Relaxed structures from a DFT study of an O vacancy holding one H in amorphous In-Zn oxide (In:Zn = 1:2)

They can include metastable forms and reference structures, such as a clean host or a free molecule. Learned potentials proposed many of the starting structures, and made any amorphous part.

A periodic cell (HIn24O83Zn48, charge +1), relaxed in r2SCAN:
156
Lattice="12.443 0 0 0 12.443 0 0 0 12.443" pbc="T T T"
Zn 10.809 6.394 0.011
In 1.536 10.975 0.002
O 8.824 5.949 0.07
O 1.456 6.499 0.166
O 8.926 9.518 0.192
Zn 7.281 2.239 0.258
O 3.706 10.782 0.287
In 4.304 0.397 0.585
In 3.717 6.185 0.576
In 11.054 9.468 0.603
O 2.136 0.315 1.042
O 4.128 8.224 1.087
Zn 0.705 1.618 1.188
O 11.132 1.923 1.288
O 4.649 2.35 1.295
Zn 6.102 7.847 1.421
O 0.728 9.574 1.387
O 11.245 7.511 1.51
O 6.435 10.21 1.514
O 8.488 12.169 1.453
O 5.753 5.815 1.603
O 0.788 3.742 1.688
Zn 3.055 3.249 1.819
In 7.823 5.176 1.905
In 0.973 7.548 1.914
In 10.503 12.389 1.905
O 7.543 3.011 2.077
Zn 11.326 3.58 2.334
In 8.363 9.633 2.298
In 4.185 10.031 2.299
O 7.849 7.589 2.406
O 3.23 5.145 2.46
O 10.404 10.223 2.565
Zn 6.782 11.922 2.628
O 9.8 4.814 2.737
O 4.583 12.104 2.72
O 0.034 0.013 2.814
Zn 5.735 2.461 2.851
Zn 10.598 6.563 3.042
Zn 2.534 0.149 3.06
Zn 0.579 10.581 3.071
Zn 1.468 4.813 3.236
O 2.373 2.049 3.293
O 0.062 6.132 3.371
Zn 8.364 1.839 3.534
O 2.346 7.637 3.538
In 4.996 5.497 3.575
O 6.591 0.997 3.845
O 5.126 8.885 3.759
O 2.452 10.772 3.814
O 9.915 0.675 3.953
O 7.777 10.704 4.035
O 7.126 5.336 4.087
O 11.485 3.182 4.282
Zn 7.963 7.095 4.332
O 4.918 3.498 4.383
O 0.034 9.274 4.425
Zn 10.584 9.413 4.393
In 12.021 1.13 4.525
Zn 9.63 4.072 4.565
O 9.944 7.52 4.583
Zn 4.963 0.22 4.677
In 0.745 7.378 4.902
Zn 6.366 9.724 4.999
In 3.678 8.235 5.064
Zn 8.962 11.831 5.101
In 2.91 2.777 5.159
O 8.285 2.884 5.239
O 1.887 4.698 5.173
Zn 6.592 3.799 5.402
O 4.66 6.337 5.511
Zn 1.412 10.329 5.606
O 7.352 8.194 5.771
O 0.173 11.879 5.752
O 5.57 11.283 5.91
O 3.653 0.955 5.971
O 0.896 2.144 5.952
In 12.37 4.159 6.005
O 10.008 10.363 5.985
O 10.268 4.818 6.227
Zn 10.526 6.744 6.305
O 1.913 8.495 6.307
Zn 3.296 5.388 6.521
O 0.027 6.316 6.551
Zn 6.128 7.13 6.819
O 4.726 8.803 6.785
Zn 8.681 9.174 6.802
Zn 8.098 1.945 6.939
O 8.584 0.097 6.952
Zn 11.175 11.387 7.094
In 1.387 0.51 7.213
O 6.236 2.778 7.257
O 3.35 3.607 7.258
Zn 6.838 11.84 7.276
O 7.417 5.45 7.501
In 4.295 10.736 7.516
O 2.216 11.038 7.556
Zn 9.135 4.419 7.736
O 9.761 7.792 7.686
In 4.409 1.791 7.788
Zn 1.278 7.331 7.786
O 12.244 3.656 8.118
O 2.992 6.468 8.118
O 7.581 10.178 8.077
O 11.928 0.372 8.192
O 9.183 2.607 8.418
Zn 6.108 4.346 8.386
O 5.332 0.008 8.472
Zn 11.1 2.1 8.525
Zn 1.78 3.404 8.515
Zn 4.164 7.939 8.517
O 2.437 1.583 8.71
Zn 8.262 6.802 8.704
O 6.115 7.465 8.857
Zn 8.898 11.365 8.877
O 10.706 10.57 9.102
O 0.064 7.294 9.276
O 9.728 5.406 9.402
O 3.955 9.674 9.358
In 11.872 5.259 9.468
In 10.614 8.481 9.498
Zn 2.124 10.422 9.48
Zn 6.885 9.186 9.62
O 5.107 4.71 9.905
Zn 3.264 5.5 9.858
O 1.492 4.724 9.95
O 8.593 8.165 10.063
Zn 8.81 1.645 10.17
In 11.723 12.049 10.316
O 8.054 12.339 10.278
O 10.787 1.425 10.367
Zn 5.749 12.435 10.399
O 1.363 11.939 10.506
Zn 5.752 6.441 10.584
Zn 2.182 1.315 10.692
O 6.074 10.437 10.877
O 4.107 1.318 11.036
O 3.842 7.022 10.984
Zn 9.16 4.645 11.098
Zn 0.891 7.722 11.121
O 1.866 9.334 11.076
O 11.335 8.101 11.427
In 4.36 9.137 11.501
O 11.459 4.737 11.562
O 0.795 2.275 11.69
O 8.893 2.871 11.673
Zn 4.774 3.119 11.679
H 6.382 3.398 11.756
O 6.329 7.753 11.847
Zn 11.012 2.548 11.901
Zn 8.265 7.784 11.949
In 1.151 4.33 12.071
O 3.274 4.249 12.249
In 7.569 11.199 12.21
O 6.339 0.512 12.319
O 11.615 11.423 12.381

A periodic cell (HIn24O83Zn48, charge +1), relaxed in HSE06:
156
Lattice="12.443 0 0 0 12.443 0 0 0 12.443" pbc="T T T"
Zn 10.815 6.404 0.008
In 1.534 10.964 0
O 8.832 5.947 0.087
Zn 7.288 2.235 0.25
O 1.456 6.51 0.176
O 8.921 9.528 0.187
O 3.703 10.774 0.287
In 4.295 0.389 0.594
In 3.709 6.196 0.584
In 11.043 9.476 0.6
O 2.127 0.293 1.039
O 4.146 8.223 1.082
Zn 0.706 1.611 1.193
O 11.135 1.917 1.299
O 4.624 2.339 1.294
Zn 6.112 7.822 1.4
O 0.719 9.576 1.381
O 8.501 12.175 1.436
O 11.245 7.526 1.505
O 6.439 10.227 1.506
O 5.763 5.807 1.611
O 0.8 3.752 1.695
Zn 3.048 3.262 1.834
In 7.827 5.168 1.917
In 0.96 7.561 1.907
In 10.495 12.392 1.926
O 7.54 3.021 2.069
In 8.353 9.644 2.28
In 4.218 10.034 2.28
Zn 11.34 3.573 2.351
O 7.848 7.61 2.404
O 3.243 5.162 2.465
O 10.386 10.227 2.553
Zn 6.795 11.933 2.607
O 9.801 4.812 2.749
O 4.576 12.096 2.714
O 0.015 0.017 2.826
Zn 5.733 2.467 2.834
Zn 10.599 6.566 3.033
Zn 2.541 0.147 3.052
Zn 0.585 10.585 3.063
Zn 1.478 4.847 3.241
O 2.371 2.046 3.297
O 0.066 6.156 3.363
Zn 8.354 1.842 3.537
O 2.324 7.652 3.53
In 5.007 5.49 3.574
O 6.585 1 3.825
O 5.098 8.906 3.765
O 2.441 10.781 3.82
O 9.913 0.679 3.959
O 7.775 10.704 4.018
O 7.124 5.345 4.084
O 11.491 3.173 4.298
Zn 7.961 7.108 4.325
O 4.917 3.503 4.371
O 0.02 9.296 4.427
Zn 10.571 9.418 4.385
In 12.017 1.126 4.532
Zn 9.641 4.073 4.582
O 9.945 7.518 4.58
Zn 4.982 0.209 4.676
In 0.729 7.414 4.886
Zn 6.361 9.731 4.986
In 3.663 8.231 5.052
Zn 8.948 11.83 5.104
In 2.9 2.768 5.154
O 8.284 2.888 5.237
O 1.882 4.673 5.175
Zn 6.587 3.786 5.394
O 4.647 6.342 5.493
Zn 1.42 10.347 5.594
O 7.349 8.204 5.769
O 0.166 11.892 5.763
O 3.669 0.969 5.949
O 5.57 11.278 5.925
O 0.892 2.133 5.958
In 12.376 4.157 6.006
O 9.999 10.366 5.982
O 10.287 4.812 6.24
Zn 10.53 6.74 6.3
O 1.906 8.501 6.292
Zn 3.295 5.382 6.515
O 0.036 6.322 6.511
Zn 6.115 7.163 6.814
O 4.697 8.803 6.775
Zn 8.686 9.169 6.808
O 8.559 0.093 6.95
Zn 8.1 1.945 6.939
Zn 11.178 11.376 7.092
In 1.369 0.513 7.226
O 3.353 3.597 7.247
O 6.227 2.77 7.263
Zn 6.829 11.822 7.307
O 7.436 5.441 7.527
In 4.286 10.731 7.508
O 2.226 11.058 7.549
O 9.776 7.791 7.688
In 4.404 1.781 7.759
Zn 9.156 4.415 7.754
Zn 1.266 7.313 7.766
O 12.252 3.666 8.118
O 2.983 6.467 8.114
O 7.59 10.168 8.093
O 11.927 0.361 8.202
O 9.195 2.594 8.411
Zn 6.116 4.34 8.39
O 5.309 0.007 8.473
Zn 11.114 2.098 8.531
Zn 1.789 3.405 8.508
Zn 4.152 7.945 8.514
O 2.442 1.58 8.702
Zn 8.282 6.794 8.699
O 6.101 7.467 8.845
Zn 8.901 11.345 8.897
O 10.716 10.555 9.108
O 0.056 7.276 9.272
O 9.755 5.393 9.417
O 3.956 9.683 9.353
In 11.887 5.248 9.488
In 10.616 8.47 9.498
Zn 2.14 10.442 9.486
Zn 6.884 9.169 9.63
O 5.105 4.714 9.9
Zn 3.267 5.506 9.863
O 1.499 4.713 9.961
O 8.603 8.15 10.06
Zn 8.832 1.636 10.168
In 11.719 12.033 10.318
O 8.076 12.328 10.297
O 10.809 1.411 10.371
Zn 5.705 12.416 10.412
O 1.35 11.935 10.511
Zn 5.74 6.446 10.572
Zn 2.175 1.306 10.69
O 6.07 10.432 10.885
O 3.84 7.033 10.995
O 4.095 1.295 11.057
Zn 9.175 4.643 11.12
Zn 0.888 7.734 11.121
O 1.871 9.341 11.076
O 11.333 8.114 11.422
In 4.361 9.137 11.502
O 11.479 4.745 11.572
O 0.808 2.286 11.706
O 8.905 2.863 11.667
Zn 4.758 3.106 11.706
H 6.38 3.398 11.745
O 6.336 7.752 11.835
Zn 11.022 2.53 11.909
Zn 8.27 7.784 11.947
In 1.16 4.332 12.082
In 7.568 11.21 12.203
O 6.328 0.503 12.329
O 3.274 4.273 12.259
O 11.619 11.405 12.366

A periodic cell (HIn24O83Zn48, charge +1), relaxed in r2SCAN:
156
Lattice="12.443 0 0 0 12.443 0 0 0 12.443" pbc="T T T"
O 8.765 5.968 0.042
O 11.573 11.47 0.013
O 1.589 6.545 0.132
O 8.985 9.587 0.216
O 3.731 10.659 0.318
Zn 7.703 1.848 0.479
In 3.868 6.169 0.521
In 11.075 9.47 0.605
In 4.399 0.201 0.693
Zn 0.728 1.52 1.011
O 2.123 0.161 1.096
O 4.185 8.176 1.093
O 11.255 2.013 1.175
O 8.565 0.168 1.27
O 4.418 2.27 1.306
O 0.738 9.568 1.393
O 6.6 10.401 1.441
O 11.238 7.494 1.468
Zn 6.14 7.844 1.456
O 5.816 5.807 1.582
O 0.932 3.81 1.711
In 10.551 0.015 1.864
In 7.869 5.159 1.884
In 0.975 7.536 1.861
O 7.507 3.018 2.057
Zn 2.866 3.09 2.101
Zn 11.483 3.607 2.345
In 8.381 9.625 2.31
O 3.321 5.053 2.357
O 7.85 7.617 2.431
In 3.935 9.905 2.38
O 10.394 10.278 2.567
O 9.853 4.79 2.692
Zn 6.694 11.875 2.686
O 0.021 0.009 2.836
Zn 5.699 2.524 2.763
O 4.514 11.988 2.777
Zn 10.603 6.562 3.017
Zn 2.467 0.053 3.087
Zn 0.489 10.571 3.08
Zn 1.591 4.992 3.238
O 0.08 6.173 3.341
Zn 8.323 1.809 3.547
O 2.226 1.9 3.478
O 2.391 7.637 3.501
In 5.029 5.474 3.555
O 6.514 1.013 3.75
O 5.127 8.907 3.753
O 2.392 10.671 3.825
O 9.936 0.709 3.926
O 7.801 10.757 4.023
O 7.151 5.333 4.064
O 11.526 3.198 4.265
O 4.919 3.484 4.354
Zn 7.971 7.082 4.353
Zn 10.557 9.418 4.397
In 12.077 1.156 4.534
Zn 9.657 4.041 4.526
O 0.009 9.287 4.46
O 9.947 7.521 4.555
Zn 4.944 0.285 4.725
In 0.769 7.411 4.882
Zn 6.376 9.766 4.981
O 1.913 4.734 5.14
In 3.721 8.217 5.113
Zn 9.023 11.866 5.099
In 2.888 2.772 5.236
O 8.284 2.887 5.195
Zn 6.604 3.859 5.462
O 4.695 6.33 5.489
O 7.357 8.245 5.742
Zn 1.406 10.307 5.654
O 0.212 11.885 5.784
O 5.561 11.294 5.906
O 0.86 2.16 6.019
In 12.391 4.198 5.985
O 10.021 10.394 5.981
O 3.716 1.006 6.067
O 10.278 4.828 6.181
Zn 10.534 6.753 6.288
O 1.944 8.469 6.313
Zn 3.349 5.41 6.54
O 0.04 6.345 6.51
Zn 6.184 7.147 6.829
O 4.735 8.797 6.848
Zn 8.693 9.196 6.788
O 8.584 0.134 6.942
Zn 8.127 1.993 6.923
Zn 11.239 11.358 7.129
O 3.25 3.627 7.196
Zn 6.821 11.918 7.249
In 1.373 0.518 7.268
O 6.332 2.881 7.268
O 7.458 5.514 7.392
In 4.312 10.759 7.544
O 2.224 11.033 7.588
Zn 9.198 4.462 7.734
O 9.766 7.808 7.66
Zn 1.32 7.245 7.794
In 4.476 1.987 7.883
O 7.604 10.26 8.042
O 12.243 3.748 8.089
O 11.877 0.416 8.238
O 3.059 6.443 8.18
O 9.239 2.618 8.398
O 5.347 0.091 8.468
Zn 11.183 2.179 8.529
Zn 1.754 3.461 8.528
Zn 6.48 4.388 8.63
Zn 4.236 7.925 8.636
O 2.43 1.629 8.711
Zn 8.318 6.815 8.722
Zn 8.966 11.396 8.767
O 6.216 7.518 8.851
O 10.807 10.543 9.008
O 0.06 7.276 9.253
O 4.74 3.809 9.431
O 9.688 5.393 9.445
O 4.002 9.726 9.413
In 11.796 5.246 9.542
In 10.669 8.499 9.458
Zn 2.081 10.347 9.468
Zn 6.972 9.241 9.579
Zn 3.305 5.431 9.931
O 1.425 4.775 9.952
O 8.654 8.241 10.063
Zn 9.003 1.743 10.164
H 5.064 3.68 10.334
In 11.421 12.135 10.404
Zn 5.502 12.352 10.407
Zn 2.055 1.044 10.514
O 11.066 1.774 10.488
O 1.125 11.811 10.474
O 8.953 12.258 10.472
Zn 6.142 6.442 10.597
O 4.192 6.947 10.848
O 6.221 10.545 10.815
Zn 8.219 4.829 10.893
O 3.943 0.904 11.115
Zn 0.859 7.701 11.087
O 1.913 9.262 11.066
O 11.338 8.099 11.417
In 4.532 9.119 11.504
O 8.667 3.007 11.618
O 11.553 4.746 11.678
O 3.429 4.495 11.819
O 1.588 2.355 11.867
Zn 3.699 2.65 11.907
O 6.397 7.925 11.902
Zn 8.333 7.867 11.947
Zn 10.667 2.949 11.992
In 1.215 4.425 12.09
O 6.369 0.569 12.172
In 7.723 11.299 12.153
Zn 10.702 6.365 12.408
In 1.546 10.911 12.393

A periodic cell (HIn24O83Zn48, charge +1), relaxed in HSE06:
156
Lattice="12.443 0 0 0 12.443 0 0 0 12.443" pbc="T T T"
O 11.57 11.454 0.003
O 8.766 5.965 0.068
O 1.586 6.555 0.14
O 8.992 9.593 0.213
O 3.716 10.65 0.316
Zn 7.713 1.838 0.478
In 3.869 6.188 0.535
In 11.069 9.465 0.597
In 4.383 0.192 0.684
Zn 0.74 1.542 0.992
O 2.106 0.153 1.075
O 4.189 8.186 1.099
O 8.601 0.169 1.244
O 11.269 2.014 1.177
O 4.413 2.255 1.301
O 0.727 9.565 1.384
O 6.623 10.403 1.423
O 11.243 7.497 1.463
Zn 6.144 7.853 1.464
O 5.821 5.817 1.596
O 0.945 3.822 1.712
In 10.564 0.016 1.86
In 7.869 5.15 1.898
In 0.966 7.543 1.855
O 7.506 3.02 2.05
Zn 2.889 3.116 2.105
In 8.388 9.644 2.297
Zn 11.497 3.598 2.36
O 3.33 5.078 2.369
O 7.852 7.652 2.438
In 3.892 9.902 2.384
O 10.393 10.279 2.559
Zn 5.7 2.515 2.749
O 9.853 4.79 2.702
Zn 6.659 11.851 2.689
O 4.505 11.973 2.757
O 0.013 0.016 2.85
Zn 10.609 6.561 3.012
Zn 2.451 0.068 3.059
Zn 0.472 10.569 3.066
Zn 1.597 5.006 3.248
O 0.092 6.194 3.334
Zn 8.314 1.796 3.542
O 2.256 1.914 3.471
O 2.375 7.667 3.495
In 5.041 5.468 3.557
O 6.506 1.003 3.736
O 5.085 8.933 3.763
O 2.372 10.689 3.801
O 9.934 0.7 3.926
O 7.791 10.749 4.015
O 7.154 5.339 4.054
O 11.531 3.185 4.278
O 4.924 3.488 4.337
Zn 7.973 7.095 4.346
Zn 10.55 9.415 4.397
In 12.055 1.143 4.545
Zn 9.666 4.04 4.54
O -0.001 9.301 4.465
O 9.952 7.515 4.556
Zn 4.948 0.272 4.726
In 0.763 7.438 4.868
Zn 6.364 9.762 4.976
O 1.907 4.709 5.145
In 3.716 8.204 5.12
Zn 9.009 11.857 5.099
In 2.875 2.761 5.239
O 8.287 2.88 5.186
Zn 6.599 3.828 5.44
O 4.682 6.328 5.475
Zn 1.412 10.321 5.633
O 7.349 8.246 5.742
O 0.205 11.889 5.795
O 5.545 11.282 5.92
O 0.854 2.142 6.016
In 12.397 4.192 5.987
O 10.011 10.391 5.981
O 3.73 1.022 6.052
O 10.3 4.819 6.191
Zn 10.542 6.748 6.289
O 1.94 8.478 6.296
Zn 3.347 5.403 6.543
O 0.052 6.348 6.476
Zn 6.185 7.158 6.839
Zn 8.694 9.182 6.795
O 8.559 0.127 6.941
Zn 8.133 1.991 6.921
O 4.713 8.794 6.854
Zn 11.245 11.337 7.13
O 3.258 3.615 7.189
In 1.351 0.519 7.281
O 6.323 2.862 7.265
Zn 6.808 11.893 7.263
O 7.471 5.511 7.405
In 4.302 10.747 7.553
O 2.231 11.052 7.583
Zn 9.217 4.463 7.746
O 9.773 7.798 7.667
Zn 1.308 7.239 7.779
In 4.471 1.971 7.861
O 12.258 3.751 8.09
O 7.614 10.251 8.051
O 11.869 0.407 8.24
O 3.049 6.45 8.175
O 9.248 2.612 8.391
O 5.33 0.085 8.469
Zn 11.193 2.179 8.535
Zn 1.769 3.461 8.531
Zn 6.473 4.372 8.61
O 2.433 1.622 8.7
Zn 8.327 6.794 8.738
Zn 4.229 7.931 8.651
Zn 8.975 11.392 8.762
O 6.205 7.516 8.852
O 10.813 10.53 9.015
O 0.047 7.263 9.248
O 4.733 3.834 9.436
O 3.993 9.734 9.429
O 9.721 5.383 9.454
In 10.662 8.489 9.46
Zn 2.078 10.373 9.473
In 11.816 5.238 9.551
Zn 6.982 9.23 9.582
Zn 3.306 5.45 9.943
O 1.436 4.772 9.962
O 8.659 8.224 10.068
Zn 9.016 1.736 10.16
H 5.075 3.739 10.331
In 11.423 12.125 10.403
Zn 5.501 12.345 10.411
Zn 2.073 1.054 10.518
O 11.073 1.754 10.487
O 1.121 11.836 10.482
O 8.948 12.252 10.466
Zn 6.131 6.455 10.606
O 6.23 10.542 10.819
Zn 8.24 4.815 10.913
O 4.183 6.972 10.865
O 3.953 0.909 11.122
Zn 0.843 7.706 11.088
O 1.851 9.287 11.05
O 11.32 8.092 11.413
In 4.562 9.133 11.518
O 8.684 2.99 11.619
O 11.575 4.742 11.679
O 3.44 4.517 11.845
O 1.611 2.38 11.865
Zn 3.717 2.664 11.91
O 6.398 7.935 11.91
Zn 10.683 2.938 11.986
Zn 8.332 7.868 11.955
In 1.232 4.438 12.098
O 6.363 0.552 12.191
In 7.729 11.303 12.153
Zn 10.704 6.355 12.408
In 1.53 10.907 12.385

A periodic cell (HIn24O83Zn48, charge +1), relaxed in r2SCAN:
156
Lattice="12.443 0 0 0 12.443 0 0 0 12.443" pbc="T T T"
O 8.772 5.93 0.013
O 11.432 11.492 0.016
O 1.559 6.525 0.138
O 8.909 9.543 0.205
O 3.784 10.732 0.227
In 3.789 6.106 0.524
Zn 7.468 1.742 0.632
In 11.032 9.486 0.599
In 4.333 0.356 0.666
O 4.215 8.155 0.988
O 2.163 0.218 1.131
O 4.878 2.339 1.177
O 8.407 0.068 1.325
O 11.052 1.993 1.275
Zn 6.162 7.682 1.279
Zn 0.769 1.605 1.367
O 11.234 7.509 1.439
O 0.699 9.629 1.382
O 6.509 10.355 1.457
O 5.799 5.715 1.551
O 0.757 3.728 1.738
Zn 3.26 3.242 1.818
In 10.468 0.001 1.856
In 7.863 5.149 1.895
In 0.98 7.579 1.853
O 7.62 3.001 2.11
In 4.409 9.985 2.157
In 8.315 9.585 2.303
Zn 11.307 3.599 2.365
O 3.289 5.16 2.449
O 7.821 7.567 2.359
O 10.309 10.29 2.537
Zn 6.803 11.955 2.673
O 4.609 12.051 2.727
O 0.001 0.1 2.821
O 9.806 4.863 2.75
Zn 5.774 2.571 2.9
Zn 10.627 6.606 3.013
Zn 0.628 10.659 3.079
Zn 2.628 0.114 3.152
O 2.57 2.046 3.238
Zn 1.501 4.83 3.184
O 0.09 6.176 3.306
O 2.339 7.713 3.479
In 5.032 5.53 3.581
Zn 8.358 1.876 3.658
O 5.16 8.892 3.722
O 6.571 1.035 3.847
O 9.864 0.652 3.959
O 7.749 10.719 4.012
O 2.399 10.84 4.005
O 7.144 5.374 4.081
O 11.414 3.176 4.306
Zn 7.97 7.119 4.313
O 4.975 3.558 4.435
O 0.005 9.327 4.389
Zn 10.563 9.483 4.364
O 9.934 7.567 4.535
In 11.919 1.117 4.579
Zn 9.585 4.12 4.577
Zn 4.993 0.347 4.773
In 0.736 7.43 4.848
In 3.635 8.347 5.003
Zn 6.322 9.762 5.038
O 1.858 4.698 5.1
Zn 8.918 11.827 5.137
In 2.907 2.777 5.169
O 8.245 2.95 5.293
O 4.612 6.416 5.473
Zn 6.605 3.996 5.627
O 7.317 8.212 5.738
Zn 1.34 10.357 5.673
O 0.078 11.899 5.829
O 0.869 2.132 5.918
O 5.573 11.341 5.916
In 12.361 4.178 5.974
O 9.974 10.375 5.983
O 3.703 1.037 6.079
O 10.252 4.85 6.227
Zn 10.528 6.768 6.256
O 1.878 8.497 6.305
Zn 3.265 5.417 6.453
O 0.024 6.336 6.478
Zn 6.114 7.076 6.745
O 4.673 8.916 6.722
Zn 8.651 9.174 6.764
O 8.533 0.116 6.974
Zn 8.017 1.962 6.965
O 3.184 3.646 7.185
Zn 11.164 11.348 7.166
In 1.293 0.553 7.277
Zn 6.768 11.91 7.338
O 6.265 2.858 7.375
O 7.324 5.414 7.363
In 4.204 10.84 7.468
O 9.722 7.78 7.636
O 2.126 11.069 7.605
Zn 9.116 4.439 7.726
Zn 1.277 7.263 7.761
In 4.387 2.029 7.972
O 7.553 10.212 8.032
O 12.208 3.706 8.096
O 3.026 6.451 8.115
O 11.818 0.423 8.286
O 9.141 2.615 8.423
Zn 4.17 7.974 8.412
O 5.243 0.074 8.481
Zn 11.06 2.171 8.519
Zn 1.712 3.438 8.52
Zn 8.236 6.797 8.627
O 2.336 1.61 8.765
Zn 6.338 4.33 8.764
O 6.105 7.487 8.76
Zn 8.917 11.305 8.793
O 10.777 10.505 9.019
O 0.052 7.243 9.254
O 3.93 9.688 9.326
O 9.676 5.399 9.409
In 10.627 8.444 9.441
In 11.809 5.22 9.541
Zn 6.883 9.176 9.546
Zn 2.053 10.384 9.498
O 4.667 3.659 9.644
Zn 3.368 5.305 9.73
O 1.491 4.719 9.995
O 8.6 8.193 10.007
Zn 8.845 1.644 10.157
In 11.397 12.096 10.411
Zn 5.356 12.263 10.402
O 10.787 1.695 10.451
Zn 6.07 6.368 10.504
O 1.112 11.811 10.542
O 8.831 12.169 10.481
Zn 1.95 1.17 10.658
Zn 8.236 4.986 10.792
O 6.114 10.464 10.78
O 4.14 6.652 10.906
H 6.998 2.931 11.04
O 3.86 1.007 11.105
Zn 0.856 7.703 11.087
O 1.989 9.232 11.105
Zn 4.337 2.873 11.416
O 7.91 2.925 11.367
O 11.327 8.114 11.399
In 4.405 9.056 11.409
O 11.544 4.726 11.634
O 0.879 2.257 11.838
O 6.361 7.869 11.758
Zn 11.336 2.673 11.944
Zn 8.309 7.832 11.892
O 6.31 0.485 12.076
In 1.189 4.368 12.131
In 7.629 11.221 12.104
O 3.257 4.124 12.379
Zn 10.721 6.342 12.405
In 1.608 10.936 12.437

A periodic cell (HIn24O83Zn48, charge +1), relaxed in HSE06:
156
Lattice="12.443 0 0 0 12.443 0 0 0 12.443" pbc="T T T"
O 8.779 5.934 0.033
O 11.383 11.49 0.012
O 1.554 6.536 0.151
O 8.903 9.553 0.203
O 3.796 10.729 0.221
In 3.781 6.12 0.531
Zn 7.481 1.737 0.625
In 11.02 9.492 0.595
In 4.327 0.361 0.666
O 4.229 8.159 0.98
O 2.16 0.202 1.123
O 4.854 2.339 1.175
O 8.412 0.068 1.323
O 11.056 1.992 1.273
Zn 6.171 7.663 1.267
Zn 0.765 1.596 1.362
O 11.237 7.523 1.434
O 0.689 9.637 1.368
O 6.521 10.359 1.45
O 5.808 5.711 1.559
O 0.77 3.738 1.739
Zn 3.249 3.258 1.821
In 10.464 0.004 1.854
In 7.866 5.139 1.908
In 0.969 7.595 1.85
O 7.617 3.003 2.104
In 4.451 9.988 2.13
In 8.314 9.596 2.292
Zn 11.32 3.588 2.376
O 7.821 7.591 2.359
O 3.299 5.179 2.451
O 10.297 10.291 2.53
O 4.609 12.042 2.708
Zn 6.81 11.956 2.667
O 12.428 0.11 2.822
O 9.809 4.86 2.755
Zn 5.771 2.565 2.886
Zn 10.63 6.606 3.005
Zn 2.637 0.119 3.14
Zn 0.626 10.665 3.072
O 2.577 2.051 3.243
Zn 1.508 4.855 3.187
O 0.098 6.199 3.3
O 2.317 7.735 3.475
In 5.042 5.519 3.579
Zn 8.352 1.871 3.656
O 5.127 8.916 3.723
O 6.566 1.036 3.836
O 9.864 0.65 3.961
O 7.744 10.713 4.003
O 2.369 10.873 4.019
O 7.145 5.383 4.069
O 11.424 3.166 4.316
Zn 7.971 7.131 4.304
O 4.979 3.562 4.423
O 12.434 9.342 4.388
Zn 10.551 9.483 4.363
O 9.939 7.561 4.534
In 11.915 1.109 4.579
Zn 9.601 4.119 4.587
Zn 5.014 0.345 4.79
In 0.722 7.46 4.837
In 3.623 8.338 4.995
Zn 6.309 9.761 5.031
O 1.852 4.672 5.101
Zn 8.91 11.823 5.139
In 2.895 2.766 5.17
O 8.253 2.949 5.287
O 4.603 6.415 5.456
Zn 6.604 3.973 5.616
O 7.311 8.215 5.734
Zn 1.335 10.374 5.667
O 0.061 11.911 5.846
O 0.861 2.116 5.924
O 5.566 11.333 5.931
In 12.368 4.171 5.976
O 9.963 10.373 5.986
O 3.723 1.058 6.071
O 10.274 4.844 6.234
Zn 10.533 6.763 6.257
O 1.868 8.505 6.291
Zn 3.262 5.409 6.448
O 0.034 6.339 6.446
Zn 6.121 7.065 6.734
O 4.642 8.922 6.709
Zn 8.65 9.162 6.771
O 8.51 0.109 6.978
Zn 8.029 1.962 6.963
O 3.185 3.638 7.178
Zn 11.158 11.338 7.175
In 1.271 0.554 7.291
O 6.262 2.839 7.373
O 7.335 5.404 7.36
Zn 6.757 11.886 7.358
In 4.194 10.835 7.468
O 9.728 7.773 7.643
O 2.131 11.089 7.609
Zn 9.134 4.437 7.733
Zn 1.267 7.257 7.744
In 4.383 2.024 7.96
O 7.56 10.201 8.046
O 12.216 3.711 8.098
O 3.018 6.453 8.107
O 11.818 0.411 8.305
O 9.155 2.609 8.42
Zn 4.17 7.977 8.398
O 5.224 0.067 8.485
Zn 11.074 2.168 8.537
Zn 1.721 3.436 8.521
Zn 8.24 6.78 8.631
O 6.096 7.478 8.747
O 2.33 1.603 8.762
Zn 6.34 4.309 8.754
Zn 8.917 11.296 8.806
O 10.774 10.497 9.036
O 0.045 7.239 9.251
O 3.93 9.687 9.327
O 9.707 5.391 9.412
In 10.621 8.436 9.444
In 11.827 5.219 9.546
Zn 6.883 9.16 9.549
Zn 2.062 10.398 9.506
O 4.657 3.658 9.638
Zn 3.366 5.319 9.735
O 1.493 4.717 10.001
O 8.606 8.175 10.006
Zn 8.856 1.642 10.153
In 11.4 12.085 10.421
Zn 5.347 12.255 10.409
O 10.794 1.673 10.463
Zn 6.061 6.375 10.507
O 8.798 12.172 10.48
O 1.105 11.802 10.571
Zn 1.952 1.16 10.662
Zn 8.273 4.981 10.808
O 6.115 10.458 10.783
O 4.135 6.663 10.92
H 7.022 2.952 11.04
O 3.859 1.011 11.117
Zn 0.854 7.714 11.089
O 1.998 9.233 11.106
Zn 4.33 2.883 11.417
O 7.926 2.913 11.373
O 11.324 8.126 11.394
In 4.414 9.054 11.406
O 11.563 4.732 11.631
O 0.894 2.269 11.842
O 6.362 7.876 11.752
Zn 11.357 2.669 11.941
Zn 8.309 7.838 11.893
O 6.298 0.474 12.095
In 1.197 4.375 12.137
In 7.623 11.226 12.102
O 3.257 4.149 12.378
Zn 10.728 6.346 12.404
In 1.638 10.916 12.441
